Relaxed structures: RhIn5

In RhIn5, one In atom in 20 (10-fold site) was replaced by Mg, Sn or Pb. All runs used one cell of 24 atoms, in which the atoms and the lattice relaxed.

RhIn5 (I4/mcm), relaxed in r2SCAN+rVV10:
{"group": "I4/mcm", "cell": {"a": 7.023, "c": 10.765}, "sites": [["In", "4c", 0, 0, 0], ["In", "16l", 0.1531, 0.3469, 0.3566], ["Rh", "4a", 0, 0, 0.25]]}

Mg substituting for In (10-fold site) in RhIn5 (I4/mcm), 1 in 20, relaxed in r2SCAN:
{"group": "P4/m", "cell": {"a": 7.045, "c": 10.789}, "sites": [["In", "1b", 0, 0, 0.5], ["In", "1c", 0.5, 0.5, 0], ["In", "1d", 0.5, 0.5, 0.5], ["In", "8l", 0.1516, 0.6622, 0.1413], ["In", "8l", 0.1533, 0.3486, 0.3552], ["Mg", "1a", 0, 0, 0], ["Rh", "2g", 0, 0, 0.2512], ["Rh", "2h", 0.5, 0.5, 0.2488]]}

Mg substituting for In (10-fold site) in RhIn5 (I4/mcm), 1 in 20, relaxed in PBEsol:
{"group": "P4/m", "cell": {"a": 6.905, "c": 10.953}, "sites": [["In", "1b", 0, 0, 0.5], ["In", "1c", 0.5, 0.5, 0], ["In", "1d", 0.5, 0.5, 0.5], ["In", "8l", 0.1515, 0.6609, 0.1402], ["In", "8l", 0.153, 0.3485, 0.3559], ["Mg", "1a", 0, 0, 0], ["Rh", "2g", 0, 0, 0.2518], ["Rh", "2h", 0.5, 0.5, 0.2487]]}

Mg substituting for In (10-fold site) in RhIn5 (I4/mcm), 1 in 20, relaxed in r2SCAN+rVV10:
{"group": "P4/m", "cell": {"a": 6.984, "c": 10.784}, "sites": [["In", "1b", 0, 0, 0.5], ["In", "1c", 0.5, 0.5, 0], ["In", "1d", 0.5, 0.5, 0.5], ["In", "8l", 0.1515, 0.6617, 0.1409], ["In", "8l", 0.1531, 0.3485, 0.3555], ["Mg", "1a", 0, 0, 0], ["Rh", "2g", 0, 0, 0.2514], ["Rh", "2h", 0.5, 0.5, 0.2489]]}

Sn substituting for In (10-fold site) in RhIn5 (I4/mcm), 1 in 20, relaxed in r2SCAN:
{"group": "P4/m", "cell": {"a": 7.086, "c": 10.799}, "sites": [["In", "1b", 0, 0, 0.5], ["In", "1c", 0.5, 0.5, 0], ["In", "1d", 0.5, 0.5, 0.5], ["In", "8l", 0.1529, 0.3459, 0.3563], ["In", "8l", 0.1537, 0.6498, 0.1444], ["Rh", "2g", 0, 0, 0.2478], ["Rh", "2h", 0.5, 0.5, 0.2499], ["Sn", "1a", 0, 0, 0]]}

Sn substituting for In (10-fold site) in RhIn5 (I4/mcm), 1 in 20, relaxed in PBEsol:
{"group": "P4/m", "cell": {"a": 6.968, "c": 10.893}, "sites": [["In", "1b", 0, 0, 0.5], ["In", "1c", 0.5, 0.5, 0], ["In", "1d", 0.5, 0.5, 0.5], ["In", "8l", 0.1527, 0.3462, 0.357], ["In", "8l", 0.1537, 0.6499, 0.1438], ["Rh", "2g", 0, 0, 0.2481], ["Rh", "2h", 0.5, 0.5, 0.25], ["Sn", "1a", 0, 0, 0]]}

Sn substituting for In (10-fold site) in RhIn5 (I4/mcm), 1 in 20, relaxed in r2SCAN+rVV10:
{"group": "P4/m", "cell": {"a": 7.01, "c": 10.826}, "sites": [["In", "1b", 0, 0, 0.5], ["In", "1c", 0.5, 0.5, 0], ["In", "1d", 0.5, 0.5, 0.5], ["In", "8l", 0.1525, 0.3462, 0.3568], ["In", "8l", 0.1537, 0.6496, 0.1441], ["Rh", "2g", 0, 0, 0.2477], ["Rh", "2h", 0.5, 0.5, 0.25], ["Sn", "1a", 0, 0, 0]]}

Pb substituting for In (10-fold site) in RhIn5 (I4/mcm), 1 in 20, relaxed in r2SCAN:
{"group": "P4/m", "cell": {"a": 7.067, "c": 10.948}, "sites": [["In", "1b", 0, 0, 0.5], ["In", "1c", 0.5, 0.5, 0], ["In", "1d", 0.5, 0.5, 0.5], ["In", "8l", 0.1531, 0.3456, 0.3578], ["In", "8l", 0.155, 0.6464, 0.1473], ["Pb", "1a", 0, 0, 0], ["Rh", "2g", 0, 0, 0.2546], ["Rh", "2h", 0.5, 0.5, 0.2506]]}

Pb substituting for In (10-fold site) in RhIn5 (I4/mcm), 1 in 20, relaxed in PBEsol:
{"group": "P4/m", "cell": {"a": 6.969, "c": 10.988}, "sites": [["In", "1b", 0, 0, 0.5], ["In", "1c", 0.5, 0.5, 0], ["In", "1d", 0.5, 0.5, 0.5], ["In", "8l", 0.1532, 0.3459, 0.3583], ["In", "8l", 0.1548, 0.6471, 0.1467], ["Pb", "1a", 0, 0, 0], ["Rh", "2g", 0, 0, 0.255], ["Rh", "2h", 0.5, 0.5, 0.2508]]}

Pb substituting for In (10-fold site) in RhIn5 (I4/mcm), 1 in 20, relaxed in r2SCAN+rVV10:
{"group": "P4/m", "cell": {"a": 7.006, "c": 10.934}, "sites": [["In", "1b", 0, 0, 0.5], ["In", "1c", 0.5, 0.5, 0], ["In", "1d", 0.5, 0.5, 0.5], ["In", "8l", 0.1529, 0.3459, 0.3582], ["In", "8l", 0.1549, 0.6466, 0.1469], ["Pb", "1a", 0, 0, 0], ["Rh", "2g", 0, 0, 0.2543], ["Rh", "2h", 0.5, 0.5, 0.2508]]}
